Relaxed crystal structures

ScPtBi (F-43m), relaxed in r2SCAN:
{"group": "F-43m", "cell": {"a": 6.487}, "sites": [["Sc", "4a", 0, 0, 0], ["Pt", "4c", 0.25, 0.25, 0.25], ["Bi", "4b", 0.5, 0.5, 0.5]]}

ScPtAs (F-43m), relaxed in r2SCAN:
{"group": "F-43m", "cell": {"a": 6.131}, "sites": [["Sc", "4a", 0, 0, 0], ["Pt", "4c", 0.25, 0.25, 0.25], ["As", "4b", 0.5, 0.5, 0.5]]}

ScRhAs (Pnma), relaxed in r2SCAN:
{"group": "Pnma", "cell": {"a": 6.545, "b": 3.985, "c": 7.535}, "sites": [["Sc", "4c", 0.0292, 0.25, 0.1851], ["Rh", "4c", 0.1522, 0.25, 0.5617], ["As", "4c", 0.2646, 0.25, 0.8796]]}

ScZrAs (I4/mmm), relaxed in r2SCAN:
{"group": "I4/mmm", "cell": {"a": 3.962, "c": 15.206}, "sites": [["Sc", "4e", 0, 0, 0.3219], ["Zr", "4c", 0, 0.5, 0], ["As", "4e", 0, 0, 0.1409]]}

ScPtGe (Pnma), relaxed in r2SCAN:
{"group": "Pnma", "cell": {"a": 6.64, "b": 4.219, "c": 7.435}, "sites": [["Sc", "4c", -0.0017, 0.25, 0.7039], ["Pt", "4c", 0.2057, 0.25, 0.0832], ["Ge", "4c", 0.8056, 0.25, 0.0927]]}

ScIrAs (P-62m), relaxed in r2SCAN:
{"group": "P-62m", "cell": {"a": 6.511, "c": 4.022}, "sites": [["Sc", "3g", 0.5776, 0, 0.5], ["Ir", "3f", 0.2466, 0, 0], ["As", "2c", "1/3", "2/3", 0], ["As", "1b", 0, 0, 0.5]]}
